Relaxed point defects in In7Ga5O18 (P-62m)

Each is one defect in a periodic cell, named by the atoms that it adds and removes. Nearby atoms may have rearranged, and its site needn't be the most stable one. Unless it was free, the lattice is the bulk crystal's, which may come from another functional.

O in place of one In atom (Ga15In20O55, charge +2, atomic moments summing to 0.8 μB), loosely relaxed in r2SCAN:
90
Lattice="8.7021 5.0241 0 0 10.0483 0 0 0 12.1523" pbc="T T T"
Ga 2.918 1.745 0.019
O 1.862 3.253 0.041
Ga 5.877 6.701 0.03
Ga 2.944 8.333 0.008
Ga 8.701 8.325 0.028
In 5.797 10.042 0.008
O 2.235 10.058 0.028
O 4.787 8.217 0.055
O 8.688 11.752 1.949
O 5.835 6.689 2.035
O 2.859 8.399 2.005
O 8.683 8.38 2.03
O 2.917 11.719 2.008
O 5.832 13.4 1.951
O 0.002 0.056 2.132
O 2.911 5.058 2.082
O 5.797 10.079 2.091
In 1.923 3.356 3.046
In 4.83 8.364 3.049
In 7.718 13.393 3.042
In 4.856 5.038 3.084
In 1.92 6.724 3.1
In 7.717 6.75 3.133
In 1.968 10.072 3.12
In 7.749 10.06 3.09
In 4.835 11.751 3.105
O 0.989 1.694 4.141
O 3.852 3.377 4.119
O 0.982 5.032 4.126
O 6.776 4.994 4.141
O 3.865 6.716 4.129
O 0.926 8.401 4.123
O 6.741 8.4 4.129
O 3.873 10.034 4.121
O 6.793 11.76 4.106
O 7.733 10.05 6.041
O 4.83 11.732 6.009
Ga 6.751 11.701 6.045
Ga 0.946 1.662 6.097
Ga 3.865 3.343 6.081
Ga 0.955 5.036 6.081
O 4.846 5.028 6.126
Ga 6.776 5.037 6.099
O 1.908 6.737 6.068
Ga 3.858 6.717 6.079
O 7.732 6.7 6.051
Ga 0.953 8.396 6.093
O 4.833 8.374 6.119
Ga 6.764 8.381 6.074
O 1.931 10.052 6.109
Ga 3.885 10.051 6.055
O 1.915 3.328 6.181
O 7.721 13.389 6.204
O 0.949 5.074 8.031
O 3.824 6.71 8.036
O 6.786 8.384 8.021
O 3.903 10.082 8.006
O 6.699 11.63 8.002
O 0.882 1.585 8.118
O 3.89 3.323 8.052
O 6.836 5.073 8.097
O 0.956 8.421 8.085
In 7.659 13.288 8.86
In 1.913 3.345 9.015
In 4.83 8.372 9.014
In 2.027 10.049 8.988
In 4.845 5.039 9.071
In 1.916 6.721 9.122
In 7.74 10.04 9.092
In 4.819 11.729 9.142
In 7.678 6.788 9.172
O 2.896 5.005 10.048
O 0.039 3.375 10.126
O 5.76 6.725 10.12
O 5.783 10.027 10.077
O 8.647 11.77 10.149
O 5.868 13.408 10.137
O 2.846 1.644 10.159
O 2.891 8.435 10.152
O 8.589 14.737 10.409
O 8.502 14.596 11.73
O 7.695 6.806 11.991
Ga 5.771 3.417 12.12
In 2.918 5.028 12.143
O 4.984 5.07 12.113
Ga 0.06 6.647 12.125
O 1.889 6.819 12.083
O 7.892 10.035 12.123
O 4.786 11.892 12.086
O 7.782 13.458 12.148

O in place of one In atom (Ga15In20O55, charge -2, atomic moments summing to 0.9 μB), loosely relaxed in r2SCAN:
90
Lattice="8.7021 5.0241 0 0 10.0483 0 0 0 12.1523" pbc="T T T"
Ga 2.804 1.635 0.028
O 1.858 3.223 0.017
In 2.894 5.018 0
Ga 2.969 8.44 0.025
O 4.855 8.389 0.021
In 5.957 10.331 0.022
O 1.926 6.859 0.053
O 4.605 11.971 0.1
O 7.138 12.345 0.115
O 7.625 6.871 0.278
O 5.746 3.489 2.034
O 0.064 6.637 2.048
O 5.672 6.681 2.032
O 2.915 8.44 2.021
O 2.818 11.673 2.049
O 0.029 3.454 2.058
O 2.934 5.01 2.103
O 0.067 9.976 2.118
O 5.875 10.1 2.103
In 7.74 6.669 2.765
In 1.951 6.728 3.035
In 4.84 8.401 3.043
In 4.808 11.778 2.971
In 7.743 13.402 2.964
In 1.91 3.329 3.086
In 4.844 5.054 3.222
In 1.89 10.042 3.178
In 7.781 10.061 3.215
O 6.813 5.059 4.139
O 6.77 8.308 4.093
O 3.907 10.081 4.122
O 6.746 11.81 4.106
O 0.911 1.729 4.167
O 3.829 3.306 4.15
O 1.063 5.041 4.19
O 3.819 6.759 4.159
O 0.967 8.284 4.188
O 7.735 10.058 5.918
O 4.831 5.027 5.961
Ga 6.77 5.036 6.042
Ga 6.764 8.389 6.033
O 1.948 10.043 5.973
Ga 6.768 11.725 6.045
Ga 0.958 1.645 6.089
Ga 3.869 3.349 6.079
Ga 0.966 5.02 6.102
Ga 3.879 6.707 6.089
Ga 0.982 8.386 6.107
O 4.838 8.387 6.093
Ga 3.867 10.053 6.079
O 4.841 11.722 6.139
O 1.922 3.323 6.206
O 7.725 6.722 6.222
O 7.741 13.396 6.174
O 1.94 6.702 6.255
O 3.917 3.424 7.999
O 0.893 5.009 8.038
O 6.728 5.018 8.005
O 3.959 6.665 8.017
O 6.778 8.494 7.998
O 3.829 10.04 8.043
O 6.798 11.633 7.996
O 0.987 1.516 8.067
O 0.992 8.498 8.076
In 7.699 6.748 8.878
In 7.699 13.333 8.906
In 1.931 3.314 8.969
In 1.958 6.721 8.958
In 4.833 11.754 8.986
In 4.868 8.396 9.054
In 4.861 5.051 9.2
In 7.788 10.043 9.278
In 2.024 10.034 9.406
O 2.847 5.022 10.038
O 2.957 1.801 10.069
O 0.027 3.201 10.07
O 0.082 6.799 10.091
O 5.887 6.771 10.108
O 2.998 8.23 10.103
O 5.79 10.122 10.085
O 5.83 13.394 10.082
O 8.562 4.979 10.155
O 8.145 14.744 11.426
O 2.185 10.034 11.784
O 8.055 9.961 11.908
O 4.968 5.101 11.978
Ga 0.015 3.242 12.126
Ga 5.756 3.417 12.118
Ga 0.086 6.673 12.127
Ga 5.836 6.781 12.142

O in place of one In atom (Ga15In20O55, charge -4, atomic moments summing to 0.9 μB), loosely relaxed in r2SCAN:
90
Lattice="8.7021 5.0241 0 0 10.0483 0 0 0 12.1523" pbc="T T T"
Ga 0.004 3.355 0.043
O 4.955 4.997 0.018
In 8.557 5.017 0.006
Ga 0.001 6.676 0.038
Ga 5.781 6.66 0.028
Ga 2.901 8.449 0.039
In 2.852 4.984 0.072
In 5.742 9.993 0.056
Ga 5.776 13.375 0.053
Ga 2.897 11.572 0.22
O 3.858 10.051 1.13
O 3.018 8.097 1.91
O 3.016 2.169 1.979
O 0.014 3.397 2.016
O 8.384 5.031 2.032
O 0.013 6.688 2.012
O 5.765 6.737 2.026
O 5.783 13.385 2.044
O 2.856 5.084 2.149
O 6.043 10.067 2.135
In 4.825 5.041 3.1
In 7.747 6.707 3.095
In 1.918 6.802 3.141
In 4.785 8.454 3.05
In 4.752 11.691 3.053
In 7.738 13.416 3.121
In 1.907 3.342 3.222
In 7.799 10.066 3.209
O 0.811 1.87 4.234
O 3.901 3.4 4.216
O 6.7 5.044 4.194
O 0.988 5.063 4.202
O 3.873 6.724 4.18
O 0.831 8.212 4.222
O 6.759 8.343 4.168
O 4.09 10.064 4.208
O 6.745 11.765 4.171
Ga 0.955 1.667 6.073
O 1.939 3.371 6.144
Ga 3.855 3.368 6.129
Ga 0.97 5.027 6.142
Ga 6.727 5.023 6.101
Ga 3.853 6.716 6.114
Ga 0.951 8.386 6.072
Ga 6.744 8.358 6.092
O 1.93 10.049 6.104
O 7.727 10.047 6.099
Ga 3.862 10.051 6.07
Ga 6.738 11.738 6.093
O 4.794 5.048 6.188
O 1.94 6.688 6.18
O 7.689 6.681 6.214
O 4.826 8.348 6.166
O 4.817 11.76 6.187
O 7.692 13.408 6.174
O 0.968 1.671 8.029
O 6.728 4.991 8.032
O 0.951 8.379 8.031
O 3.862 10.025 8.036
O 3.827 3.349 8.084
O 0.957 5.005 8.081
O 3.84 6.704 8.088
O 6.741 8.4 8.05
O 6.75 11.687 8.051
In 7.707 6.7 9.009
In 4.825 5.009 9.076
In 1.909 6.717 9.111
In 1.921 10.046 9.098
In 7.737 10.038 9.111
In 4.8 11.719 9.116
In 7.699 13.371 9.054
In 1.915 3.301 9.176
In 4.813 8.342 9.151
O 8.617 5.02 10.034
O 5.793 3.362 10.119
O 2.89 5.024 10.111
O 5.834 6.617 10.093
O 8.664 8.342 10.115
O 2.864 8.396 10.125
O 5.796 10.039 10.09
O 2.896 11.665 10.127
O 8.685 11.731 10.117
O 4.77 8.129 11.884
O 1.842 3.161 12.003
O 1.849 6.824 12.048
O 1.849 10.027 11.992
O 4.771 11.877 11.995
O 7.616 6.88 12.121
O 7.869 10.039 12.056
O 7.616 13.203 12.096

Ga in place of one O atom (Ga16In21O53, charge +3), loosely relaxed in r2SCAN:
90
Lattice="8.7021 5.0241 0 0 10.0483 0 0 0 12.1523" pbc="T T T"
O 7.914 10.052 0.034
O 1.845 3.244 0.067
In 8.678 5.028 0.05
O 1.844 6.809 0.066
O 4.747 8.219 0.168
O 4.746 11.883 0.169
O 5.88 3.467 2.002
O 5.883 6.583 2.001
O 8.659 8.331 2.044
O 2.776 8.444 2.005
O 5.819 10.049 2.009
O 2.778 11.649 2.004
O 8.663 11.765 2.045
O 2.924 5.024 2.115
O 0.005 10.05 2.116
In 4.778 8.214 2.612
In 4.777 11.881 2.611
In 7.805 10.047 2.97
In 1.903 3.34 3.089
In 1.904 6.705 3.092
In 7.729 6.702 3.11
In 7.729 13.393 3.105
In 4.838 5.022 3.192
In 1.89 10.048 3.169
O 0.945 1.692 4.145
O 3.893 3.24 4.075
O 0.95 5.02 4.117
O 6.788 5.021 4.143
O 3.895 6.802 4.075
O 0.944 8.355 4.145
O 6.571 8.596 4.177
O 6.568 11.499 4.174
Ga 5.148 10.046 4.477
O 1.933 10.046 5.923
Ga 3.854 3.31 6.01
O 4.796 5.019 5.957
O 1.938 6.701 6.047
Ga 3.854 6.731 6.01
O 7.708 6.726 6.017
O 4.761 8.609 6.02
O 4.764 11.479 6.021
O 7.71 13.362 6.026
Ga 0.944 1.695 6.088
O 1.939 3.34 6.051
Ga 0.992 5.021 6.057
Ga 6.742 5.02 6.068
Ga 0.945 8.348 6.089
Ga 6.81 8.385 6.139
Ga 6.808 11.705 6.14
O 7.769 10.045 6.154
Ga 3.645 10.043 6.565
O 3.923 3.289 7.94
O 3.922 6.756 7.939
O 0.995 1.614 8.023
O 0.999 5.024 8.002
O 6.764 5.024 7.99
O 1.001 8.43 8.022
O 6.724 8.36 8.038
O 6.726 11.73 8.039
O 3.792 10.047 8.339
In 1.943 3.341 9.005
In 4.841 5.023 9.002
In 1.943 6.705 9.008
In 7.78 10.048 9.039
In 7.734 6.711 9.058
In 4.84 8.317 9.15
In 4.841 11.778 9.148
In 7.736 13.385 9.052
In 1.892 10.047 9.336
O 2.926 5.024 10.014
O 0.016 3.351 10.105
O 5.801 3.371 10.136
O 8.617 5.023 10.098
O 0.015 6.7 10.105
O 5.797 6.675 10.137
O 5.831 10.048 10.062
O 2.918 1.773 10.175
O 2.916 8.277 10.176
O 2.063 10.05 11.98
Ga 2.856 1.692 12.122
Ga 0.001 3.347 12.109
Ga 5.819 3.392 12.1
In 2.896 5.027 12.136
O 4.962 5.026 12.146
Ga 0.003 6.708 12.107
Ga 5.818 6.66 12.102
O 7.662 6.841 12.135
Ga 2.856 8.361 12.123
In 5.83 10.051 12.091
O 7.664 13.263 12.142

Ga in place of one O atom (Ga16In21O53, charge +5), loosely relaxed in r2SCAN:
90
Lattice="8.7021 5.0241 0 0 10.0483 0 0 0 12.1523" pbc="T T T"
In 8.665 5.03 0.036
In 5.757 10.053 0.033
O 1.857 3.244 0.093
O 1.854 6.816 0.085
O 4.745 8.234 0.222
O 7.826 10.053 0.21
O 4.741 11.869 0.227
O 5.883 3.499 1.973
O 5.889 6.547 1.971
O 8.693 8.27 1.988
O 8.697 11.828 1.99
O 2.907 5.027 2.121
O 8.651 5.027 2.099
O 2.797 8.469 2.074
O 2.797 11.627 2.078
O 5.568 10.047 2.362
In 4.769 8.116 2.657
In 7.887 10.049 2.728
In 4.768 11.977 2.666
In 1.891 3.336 3.085
In 1.892 6.712 3.09
In 7.714 6.69 3.118
In 1.793 10.048 3.122
In 7.714 13.405 3.112
In 4.834 5.023 3.164
O 3.874 3.261 4.101
O 0.89 5.022 4.085
O 3.88 6.782 4.098
O 6.738 8.467 4.07
O 6.739 11.62 4.069
O 0.923 1.688 4.151
O 6.757 5.018 4.163
O 0.924 8.36 4.15
Ga 5.878 10.041 4.637
O 4.884 8.685 5.81
O 4.886 11.39 5.806
O 2.041 10.045 5.855
O 1.896 3.366 6.042
Ga 3.803 3.37 6.007
Ga 0.909 5.022 6.007
O 4.78 5.017 5.988
O 1.902 6.675 6.037
Ga 3.811 6.669 6.006
O 7.559 10.041 6.03
Ga 0.975 1.675 6.083
Ga 6.729 5.012 6.093
O 7.729 6.674 6.057
Ga 0.977 8.366 6.082
O 7.731 13.403 6.062
Ga 6.819 8.262 6.244
Ga 6.818 11.817 6.243
Ga 3.759 10.039 6.487
O 3.918 3.227 7.897
O 0.877 5.027 7.938
O 3.92 6.814 7.898
O 0.987 1.616 8.013
O 6.735 5.021 8.02
O 0.99 8.433 8.01
O 6.726 8.35 8.095
O 6.721 11.741 8.094
O 3.826 10.047 8.276
In 1.916 3.343 8.953
In 4.828 5.023 9.003
In 1.917 6.709 8.954
In 7.726 6.7 9.115
In 7.747 10.049 9.106
In 7.725 13.397 9.11
In 4.822 8.331 9.189
In 4.82 11.764 9.189
In 1.91 10.05 9.284
O 2.889 5.026 9.944
O 0.023 3.383 10.134
O 5.76 3.365 10.144
O 8.651 5.024 10.088
O 0.019 6.673 10.133
O 5.761 6.683 10.143
O 5.81 10.05 10.127
O 2.898 1.765 10.175
O 2.899 8.292 10.174
O 2.059 10.053 12.044
Ga 2.851 1.689 12.122
Ga 5.805 3.399 12.097
In 2.881 5.031 12.103
O 4.927 5.027 12.113
Ga 5.807 6.653 12.096
O 7.648 6.837 12.079
Ga 2.852 8.368 12.121
Ga 8.699 8.361 12.1
Ga 8.697 11.746 12.099
O 7.648 13.271 12.087

Ga in place of one O atom (Ga16In21O53, charge -1), loosely relaxed in r2SCAN:
90
Lattice="8.7021 5.0241 0 0 10.0483 0 0 0 12.1523" pbc="T T T"
Ga 5.797 3.355 -0.001
In 2.9 5.024 0.006
O 4.977 5.022 0
In 8.691 5.023 0.001
Ga 2.908 8.358 -0.001
O 2.083 10.045 0.005
O 7.874 10.039 0.012
Ga 8.691 11.711 0.006
O 4.766 11.863 0.009
O 2.907 1.694 1.975
O 0.002 3.351 1.972
O 5.797 3.371 2.016
O 5.792 6.675 2.013
O 2.917 8.345 1.972
O 5.819 10.047 2.045
O 8.697 11.711 1.968
O 2.92 5.023 2.095
O 8.679 5.026 2.062
In 1.959 10.041 2.96
In 7.755 10.045 3.03
In 4.843 11.738 3.042
In 1.918 3.342 3.06
In 4.853 5.022 3.131
In 1.918 6.699 3.069
In 7.723 6.723 3.061
In 4.845 8.355 3.053
In 7.723 13.367 3.069
O 0.94 1.713 4.019
O 0.943 8.335 3.994
O 3.93 10.048 3.994
O 3.859 3.328 4.127
O 0.939 5.02 4.091
O 6.786 5.025 4.135
O 3.863 6.712 4.129
O 6.784 8.393 4.089
O 6.781 11.692 4.089
Ga 0.864 1.907 6.08
Ga 3.861 3.34 6.074
O 1.92 3.463 6.073
Ga 0.941 5.034 6.079
O 4.833 5.023 6.08
Ga 6.795 5.022 6.078
O 1.909 6.608 6.061
Ga 3.854 6.722 6.075
O 7.674 6.761 6.085
Ga 0.849 8.178 6.104
O 4.921 8.352 6.071
Ga 6.778 8.388 6.07
O 7.737 10.045 6.08
Ga 1.936 10.052 6.071
Ga 4.122 10.078 6.052
Ga 6.79 11.699 6.071
O 4.941 11.769 6.077
O 7.662 13.326 6.067
O 3.851 3.329 8.021
O 6.787 5.014 8.022
O 3.849 6.711 8.019
O 0.941 1.72 8.143
O 0.946 5.023 8.062
O 6.775 8.393 8.056
O 3.902 10.043 8.127
O 6.779 11.698 8.056
O 0.924 8.304 8.169
In 4.849 5.021 9.014
In 1.916 3.343 9.108
In 1.913 6.692 9.119
In 7.717 6.723 9.084
In 4.833 8.356 9.078
In 7.749 10.044 9.103
In 4.832 11.732 9.079
In 7.711 13.361 9.112
In 1.948 10.041 9.182
O 5.78 3.362 10.135
O 2.925 5.02 10.065
O 8.678 5.027 10.091
O 5.786 6.676 10.129
O 5.805 10.049 10.087
O 2.913 1.685 10.173
O 2.916 8.357 10.174
O 8.688 8.383 10.178
O 8.68 11.693 10.192
Ga 2.905 1.684 12.148
O 1.861 3.232 12.142
Ga 5.797 6.688 12.144
O 1.859 6.814 12.134
O 4.77 8.231 12.148
Ga 8.694 8.372 12.15
In 5.803 10.047 12.142
O 7.648 13.27 12.141
O 7.646 6.824 12.151

Ga in place of one O atom (Ga16In21O53, charge -3), loosely relaxed in r2SCAN:
90
Lattice="8.7021 5.0241 0 0 10.0483 0 0 0 12.1523" pbc="T T T"
In 2.871 5.027 0.011
Ga 2.739 8.45 0.036
Ga 0.039 3.421 0.054
O 1.848 6.842 0.135
In 5.955 9.823 0.057
O 1.834 10.073 0.099
Ga 2.868 11.642 0.055
O 4.747 11.637 0.094
Ga 5.575 6.744 0.23
O 7.022 7.865 0.171
Ga 0.324 10.128 1.454
O 5.756 3.351 1.982
O 0.16 3.612 2.026
O 8.681 11.632 1.997
O 2.908 1.679 2.075
O 2.971 5.018 2.115
O 5.654 6.663 2.126
O 2.945 8.45 2.097
O 5.872 9.978 2.147
In 7.817 6.823 2.904
In 1.942 6.724 2.977
In 4.873 11.721 2.986
In 7.792 13.394 2.956
In 1.983 3.367 3.142
In 4.875 4.993 3.22
In 4.843 8.35 3.213
In 7.793 10.082 3.218
In 2.035 10.06 3.416
O 6.858 5.049 4.116
O 6.852 8.3 4.141
O 6.772 11.792 4.117
O 0.988 1.759 4.219
O 3.928 3.285 4.162
O 1.05 5.1 4.184
O 3.812 6.691 4.185
O 1.03 8.276 4.2
O 4.01 10.102 4.196
O 4.859 5.01 6.016
Ga 6.808 4.98 6.032
O 4.883 8.352 6.012
O 2.007 10.041 5.964
O 7.755 10.045 5.982
Ga 1.045 1.707 6.097
Ga 3.902 3.341 6.108
O 1.993 3.387 6.06
Ga 0.999 5.018 6.111
Ga 3.907 6.686 6.107
Ga 1.004 8.339 6.088
Ga 6.8 8.377 6.098
Ga 3.944 10.031 6.141
Ga 6.797 11.714 6.077
O 7.769 13.359 6.097
O 4.875 11.718 6.199
O 1.986 6.662 6.291
O 7.775 6.689 6.271
O 1.12 1.659 7.991
O 3.846 3.334 8.046
O 6.709 4.915 7.959
O 0.994 8.427 7.977
O 6.734 8.449 8.039
O 6.813 11.626 8.04
O 0.931 4.924 8.05
O 3.981 6.707 8.065
O 3.893 9.955 8.055
In 7.752 6.706 8.719
In 1.95 6.7 8.915
In 4.839 11.67 9.023
In 7.717 13.311 9.01
In 4.851 4.983 9.101
In 1.974 10.023 9.095
In 1.953 3.298 9.173
In 4.853 8.297 9.272
In 7.803 10.007 9.254
O 8.661 5.041 9.82
O 0.125 6.755 10.039
O 0.016 3.171 10.121
O 2.878 5.064 10.06
O 5.994 6.534 10.14
O 2.808 8.361 10.141
O 5.808 10.023 10.113
O 5.699 13.332 10.102
O 2.938 11.642 10.18
In 7.689 5.332 11.569
O 8.036 10.153 11.889
O 7.495 13.152 11.873
O 4.537 8.224 12.017
O 1.89 3.19 12.089
O 4.959 4.979 12.095
Ga 0.006 6.799 12.14
Ga 5.675 13.248 12.151

Ga in place of one O atom (Ga16In21O53, charge +4, atomic moments summing to 0.7 μB), loosely relaxed in r2SCAN:
90
Lattice="8.7021 5.0241 0 0 10.0483 0 0 0 12.1523" pbc="T T T"
In 8.67 5.029 0.031
O 7.891 10.052 0.028
O 1.847 3.242 0.114
O 1.847 6.811 0.121
O 4.741 8.211 0.174
O 4.74 11.891 0.183
O 5.875 3.482 2
O 5.874 6.564 1.997
O 8.649 8.331 2.036
O 2.788 8.479 2.038
O 2.787 11.618 2.041
O 8.649 11.767 2.036
O 2.935 5.023 2.12
O 8.689 5.024 2.099
O 5.744 10.046 2.069
In 4.778 8.187 2.606
In 4.779 11.906 2.608
In 7.824 10.048 2.954
In 1.901 3.338 3.066
In 1.901 6.707 3.057
In 7.717 6.697 3.077
In 7.718 13.399 3.082
In 4.833 5.022 3.227
In 1.833 10.048 3.167
O 0.915 1.701 4.137
O 3.888 3.219 4.078
O 0.96 5.023 4.107
O 6.8 5.025 4.147
O 3.888 6.824 4.077
O 0.92 8.343 4.136
O 6.592 8.593 4.17
O 6.589 11.5 4.166
Ga 5.363 10.044 4.574
O 4.784 5.02 5.918
O 1.976 10.047 5.851
Ga 3.844 3.319 6.003
Ga 0.986 5.022 6.044
Ga 3.845 6.723 6.002
O 4.787 8.656 5.979
O 4.79 11.436 5.982
O 7.71 13.365 6.042
Ga 0.949 1.695 6.074
O 1.933 3.343 6.056
Ga 6.735 5.021 6.07
O 1.933 6.699 6.063
O 7.71 6.722 6.05
Ga 0.949 8.349 6.074
O 7.752 10.045 6.122
Ga 6.84 8.37 6.193
Ga 6.839 11.721 6.194
Ga 3.648 10.046 6.573
O 3.936 3.274 7.92
O 3.937 6.771 7.919
O 1.001 1.605 8.007
O 0.968 5.021 7.992
O 6.742 5.02 7.988
O 0.999 8.442 8.005
O 6.726 8.376 8.068
O 6.729 11.717 8.069
O 3.783 10.046 8.344
In 1.942 3.34 8.967
In 4.839 5.023 9.021
In 1.941 6.707 8.96
In 7.735 6.707 9.046
In 7.783 10.047 9.104
In 7.736 13.387 9.053
In 4.834 8.319 9.169
In 4.836 11.774 9.165
In 1.894 10.048 9.342
O 2.914 5.026 9.994
O 0.03 3.337 10.112
O 5.798 3.365 10.137
O 8.617 5.026 10.083
O 0.034 6.711 10.112
O 5.798 6.68 10.135
O 5.814 10.049 10.089
O 2.909 1.786 10.176
O 2.904 8.263 10.175
O 2.062 10.051 11.977
Ga 2.855 1.694 12.111
Ga 0 3.346 12.096
Ga 5.817 3.397 12.095
In 2.893 5.027 12.124
O 4.95 5.025 12.119
Ga 0.001 6.709 12.098
Ga 5.816 6.654 12.092
O 7.658 6.841 12.141
Ga 2.855 8.359 12.111
In 5.809 10.051 12.126
O 7.661 13.264 12.138

In in place of one O atom (Ga15In22O53, charge +1), loosely relaxed in r2SCAN:
90
Lattice="8.7021 5.0241 0 0 10.0483 0 0 0 12.1523" pbc="T T T"
Ga 2.961 1.746 0.038
In 2.875 5.027 0.035
O 4.981 5.019 0.053
Ga 2.968 8.304 0.058
Ga 8.674 8.3 0.053
Ga 8.668 11.778 0.058
O 7.909 10.038 0.209
O 2.315 10.054 0.348
In 7.643 5.042 1.612
O 2.944 1.798 2.042
O 5.978 6.591 2.029
O 2.945 8.255 2.043
O 5.983 3.458 2.056
O 2.861 5.025 2.125
O 8.677 8.252 2.07
O 5.719 10.05 2.074
O 8.673 11.843 2.075
In 7.743 10.046 2.877
In 1.997 10.052 2.889
In 4.809 5.026 3.076
In 4.815 8.364 3.128
In 4.815 11.739 3.122
In 1.924 3.356 3.173
In 1.922 6.695 3.169
In 7.726 6.875 3.583
In 7.715 13.221 3.57
O 1.055 1.573 4.137
O 3.918 3.37 4.135
O 0.86 5.025 4.109
O 3.918 6.68 4.134
O 1.04 8.482 4.126
O 3.782 10.051 4.105
O 6.709 5.023 4.214
O 6.692 8.555 4.17
O 6.689 11.539 4.169
O 1.923 3.382 5.946
O 1.922 6.672 5.945
O 7.718 6.769 5.938
O 7.715 13.325 5.937
O 4.787 8.379 6.037
Ga 3.857 10.05 6.039
O 4.786 11.72 6.042
Ga 0.989 1.712 6.077
Ga 3.837 3.344 6.095
Ga 0.945 5.026 6.105
Ga 6.7 5.024 6.097
Ga 3.837 6.709 6.097
Ga 0.985 8.338 6.073
Ga 6.701 8.447 6.123
Ga 6.7 11.647 6.118
O 4.759 5.026 6.185
O 7.733 10.047 6.209
O 1.914 10.047 6.267
O 0.927 1.823 7.969
O 3.784 3.295 8.044
O 6.743 5.027 7.954
O 3.786 6.76 8.047
O 0.926 8.23 7.966
O 6.683 8.378 8.032
O 3.938 10.047 8.001
O 6.685 11.717 8.027
O 0.976 5.026 8.064
In 1.951 10.053 8.691
In 4.782 5.027 8.928
In 7.676 6.765 8.974
In 7.721 10.05 9.035
In 7.676 13.335 8.959
In 4.759 8.371 9.14
In 4.76 11.728 9.125
In 1.882 3.343 9.188
In 1.881 6.711 9.188
O 0.007 0.006 9.648
O 5.789 3.395 10.061
O 2.919 5.028 10.091
O 5.792 6.656 10.076
O 5.791 10.054 10.08
O 8.597 8.366 10.197
O 2.784 8.472 10.173
O 2.795 11.634 10.164
O 8.599 11.736 10.196
In 0.511 9.975 11.538
Ga 5.824 3.386 11.98
Ga 5.833 6.659 12
O 1.834 3.223 12.127
O 7.759 6.573 12.097
O 1.829 6.83 12.138
O 4.821 8.192 12.131
In 5.806 10.054 12.149
O 4.813 11.909 12.135
O 7.729 13.488 12.116

In in place of one O atom (Ga15In22O53, charge +3), loosely relaxed in r2SCAN:
90
Lattice="8.7021 5.0241 0 0 10.0483 0 0 0 12.1523" pbc="T T T"
O 7.678 6.837 0.006
O 7.679 13.264 0.005
O 1.834 3.259 0.078
In 8.688 5.027 0.057
O 1.833 6.797 0.085
O 4.76 8.199 0.165
O 4.758 11.904 0.171
O 2.77 1.61 1.967
O 5.892 3.532 1.972
O 5.893 6.516 1.969
O 2.771 8.44 1.965
O 8.647 8.366 2.045
O 5.797 10.048 2.032
O 8.645 11.73 2.046
O 2.949 5.023 2.11
O 0.033 10.048 2.126
In 4.78 8.14 2.512
In 4.78 11.955 2.514
In 1.898 6.702 3.049
In 1.898 3.343 3.057
In 7.733 6.707 3.1
In 7.791 10.047 3.068
In 7.733 13.388 3.103
In 1.912 10.048 3.178
In 4.841 5.023 3.261
O 0.955 1.697 4.148
O 3.884 3.227 4.072
O 0.988 5.023 4.122
O 3.883 6.816 4.069
O 0.957 8.347 4.145
O 6.818 5.024 4.158
O 6.597 8.487 4.16
O 6.592 11.606 4.158
In 4.931 10.046 4.404
O 4.794 5.02 5.921
O 1.939 10.045 5.941
Ga 3.85 3.31 6.025
Ga 3.851 6.732 6.023
Ga 0.953 1.698 6.094
O 1.941 3.345 6.085
Ga 0.986 5.022 6.058
Ga 6.75 5.02 6.08
O 1.94 6.698 6.087
O 7.725 6.72 6.083
Ga 0.951 8.344 6.093
Ga 6.811 8.379 6.135
O 4.725 8.579 6.099
O 7.751 10.045 6.057
O 4.728 11.507 6.104
Ga 6.808 11.71 6.138
O 7.724 13.367 6.076
Ga 3.614 10.042 6.65
O 1.021 1.608 8.034
O 3.93 3.318 7.958
O 0.954 5.022 7.996
O 6.743 5.02 7.996
O 3.931 6.728 7.958
O 1.018 8.438 8.032
O 6.738 8.388 8.034
O 6.74 11.706 8.036
O 3.774 10.045 8.407
In 1.941 3.348 8.984
In 1.941 6.7 8.979
In 7.748 6.71 9.02
In 7.748 13.385 9.027
In 4.847 5.023 9.053
In 4.85 8.309 9.144
In 7.78 10.047 9.104
In 4.85 11.786 9.141
In 1.89 10.048 9.401
O 2.905 5.026 10.006
O 0.02 3.329 10.106
O 8.604 5.025 10.1
O 0.023 6.719 10.106
O 5.832 6.695 10.129
O 5.813 10.049 10.075
O 5.83 13.4 10.131
O 2.933 1.806 10.183
O 2.928 8.245 10.183
O 2.073 10.052 11.932
O 4.95 5.026 12.047
Ga 2.852 1.712 12.106
Ga 5.84 3.411 12.082
In 2.892 5.028 12.126
Ga 5.84 6.641 12.079
Ga 2.852 8.344 12.106
Ga 8.697 8.378 12.107
In 5.824 10.052 12.106
O 7.896 10.05 12.115
Ga 8.697 11.722 12.108
